Relaxed surfaces of MoF6 (Pnma)

Miller indices refer to the conventional cell with roughly a = 9.4 Å, b = 8.5 Å, c = 5.0 Å. A slab's termination, or an adsorbate's site, needn't be the most stable one. Unless it was free, the lattice is the bulk crystal's, which may come from another functional.

A (021) slab (96 F and 16 Mo atoms), relaxed in r2SCAN+rVV10:
112
Lattice="9.1728 0 0 0 12.8517 0 0 0 29.6974" pbc="T T F"
F 2.359 0.092 7.273
F 4.482 11.559 7.771
F 4.451 1.255 8.237
F 9.054 1.348 8.325
Mo 3.419 12.683 8.739
F 6.95 12.798 8.814
F 2.21 8.375 8.857
F 2.359 11.276 9.234
F 6.964 2.486 9.322
F 0.099 6.972 9.364
F 2.355 0.969 9.708
Mo 8.01 1.067 9.8
F 0.104 9.517 9.832
F 4.705 9.565 9.91
F 4.473 12.422 10.212
Mo 1.157 8.107 10.326
F 9.067 12.497 10.266
F 2.382 3.805 10.433
F 6.804 8.168 10.421
F 9.084 2.184 10.773
F 2.223 6.701 10.816
F 4.499 2.408 10.946
F 6.8 10.714 10.894
F 6.962 0.775 11.27
F 2.221 9.242 11.298
F 4.479 4.948 11.421
Mo 5.749 9.304 11.394
F 9.036 5.004 11.509
F 0.113 7.837 11.807
Mo 3.425 3.536 11.907
F 4.687 7.893 11.876
F 6.934 3.611 12.026
F 2.211 12.069 12.05
F 4.675 10.435 12.349
F 2.376 2.121 12.4
F 6.951 6.15 12.514
F 0.087 10.675 12.559
F 2.355 4.664 12.879
F 6.797 9.033 12.866
F 0.114 0.365 13.044
Mo 8.005 4.737 12.999
F 4.704 0.423 13.097
F 4.472 3.27 13.387
F 9.062 3.319 13.47
Mo 1.164 11.796 13.522
F 2.377 7.486 13.649
F 6.819 11.879 13.605
F 9.086 5.861 13.953
F 2.213 10.382 14.011
F 6.802 1.571 14.09
F 4.498 6.088 14.159
F 2.234 0.074 14.492
F 6.963 4.459 14.474
Mo 5.75 0.157 14.575
F 4.475 8.63 14.643
F 9.056 8.688 14.697
F 0.117 11.532 15.001
Mo 3.423 7.211 15.122
F 4.698 11.589 15.054
F 2.21 2.909 15.224
F 6.939 7.294 15.205
F 4.674 1.28 15.538
F 2.371 5.796 15.607
F 0.086 1.507 15.744
F 6.959 9.838 15.687
F 6.796 12.733 16.048
F 2.353 8.34 16.092
F 0.11 4.049 16.228
Mo 8.009 8.423 16.175
F 4.7 4.098 16.311
F 4.468 6.945 16.601
Mo 1.168 2.631 16.698
F 9.059 7.003 16.653
F 6.818 2.704 16.818
F 2.376 11.186 16.832
F 9.086 9.544 17.139
F 2.222 1.218 17.183
F 6.797 5.246 17.297
F 4.498 9.785 17.348
F 6.961 8.15 17.647
F 2.238 3.757 17.671
Mo 5.748 3.832 17.79
F 4.486 12.327 17.822
F 9.059 12.383 17.891
F 0.136 2.364 18.189
F 4.693 2.419 18.276
Mo 3.424 10.916 18.303
F 2.211 6.592 18.428
F 6.952 10.978 18.399
F 4.674 4.96 18.751
F 2.373 9.506 18.803
F 6.95 0.666 18.881
F 0.088 5.184 18.925
F 6.791 3.563 19.264
F 2.369 12.051 19.276
F 0.106 7.722 19.431
Mo 8.016 12.112 19.371
F 4.7 7.798 19.485
F 4.468 10.654 19.787
Mo 1.163 6.301 19.897
F 9.069 10.703 19.865
F 6.818 6.399 19.99
F 9.073 0.396 20.333
F 2.209 4.882 20.375
F 6.814 8.943 20.464
F 6.963 11.845 20.841
F 2.223 7.422 20.883
Mo 5.754 7.536 20.959
F 0.118 6.02 21.372
F 4.722 6.113 21.461
F 4.69 8.66 21.927
F 6.814 7.275 22.424

A (211) slab (96 F and 16 Mo atoms), relaxed in r2SCAN+rVV10 with the first 56 atoms held:
112
Lattice="9.703 0 0 -4.8237 12.4507 0 0 0 29.3074" pbc="T T F"
F 7.399 5.178 11.76
F 0.097 11.358 11.809
F 4.987 11.573 11.915
F 2.509 5.302 11.965
Mo 0.831 9.7 12.064
F 6.424 7.928 12.204
F 1.572 8.048 12.314
F 0.868 1.556 12.364
F 5.719 1.676 12.474
Mo -3.215 12.355 12.615
F -0.069 4.302 12.714
F 2.332 10.482 12.763
F 4.743 4.427 12.919
F -2.481 10.697 12.869
F 3.106 0.679 13.32
F 7.958 0.799 13.43
F 3.989 6.849 13.414
F -0.863 6.935 13.493
Mo 3.243 5.19 13.638
F 0.09 9.629 13.734
F 7.201 3.226 13.928
F 2.502 3.532 13.851
F 4.789 9.579 14.045
Mo 6.46 1.568 14.142
F 1.745 5.959 14.349
F -3.961 12.274 14.287
F 0.89 12.359 14.365
F 6.597 6.079 14.46
F 4.96 2.331 14.861
F -2.342 8.511 14.91
F 2.548 8.726 15.017
F 0.069 2.456 15.066
Mo -1.608 6.854 15.165
F 3.984 5.082 15.305
F -0.868 5.202 15.415
F 3.307 11.16 15.465
F -1.544 11.28 15.575
Mo 4.048 9.508 15.716
F 7.194 1.456 15.815
F -0.108 7.636 15.864
F 2.304 1.58 16.02
F 4.782 7.851 15.971
F 5.546 10.283 16.421
F 1.549 4.003 16.515
F 0.694 10.403 16.531
F 6.401 4.088 16.594
Mo 0.803 2.344 16.739
F -2.35 6.783 16.836
F 4.761 0.38 17.029
F 0.062 0.685 16.953
F 2.35 6.733 17.146
Mo -0.803 11.172 17.243
F 3.302 9.427 17.388
F -0.694 3.113 17.451
F -1.549 9.513 17.467
F 4.157 3.233 17.561
F 8.865 0.157 7.277
F 4.795 2.854 7.821
F 1.784 11.793 8.234
F 7.401 1.765 8.67
F 2.552 1.993 8.765
Mo 8.111 0.099 8.942
F 4.916 8.125 8.878
F 3.312 4.421 9.245
F 4.02 10.894 9.202
F -1.538 4.528 9.372
Mo 4.044 2.763 9.485
F -0.087 0.875 9.642
F 4.783 1.106 9.724
F -2.54 7.26 9.807
F 5.54 3.535 10.203
F 0.692 3.646 10.321
F -3.28 9.684 10.292
F 1.563 9.771 10.387
Mo 5.674 8.034 10.539
F 7.364 0.036 10.61
F -0.055 6.072 10.823
F 4.933 6.374 10.763
F -2.475 12.423 10.945
Mo -0.802 4.42 11.04
F 3.295 2.668 11.156
F 8.158 2.758 11.259
F 4.181 8.804 11.26
F -0.673 8.932 11.361
F 4.936 5.655 18.039
F -2.298 11.94 17.966
F 0.112 5.877 18.133
F 2.52 12.051 18.175
Mo 5.663 3.991 18.27
F 1.542 2.237 18.405
F 6.389 2.326 18.491
F 0.869 8.324 18.553
F 5.719 8.437 18.706
Mo 1.609 6.675 18.82
F -0.067 11.064 18.915
F 7.168 4.745 18.982
F 2.336 5.016 19.096
F 4.751 11.194 19.151
F 3.119 7.441 19.514
F 8.805 1.161 19.645
F -1.738 7.544 19.622
F 4.927 3.887 19.937
Mo 3.238 11.951 19.856
F 2.504 10.293 20.082
F -2.474 9.971 20.156
Mo 6.48 8.314 20.363
F 0.877 6.624 20.493
F 6.559 0.267 20.556
F 5.736 6.659 20.599
F 4.999 9.082 21.114
F 3.974 11.85 21.527
F -2.451 8.189 22.016
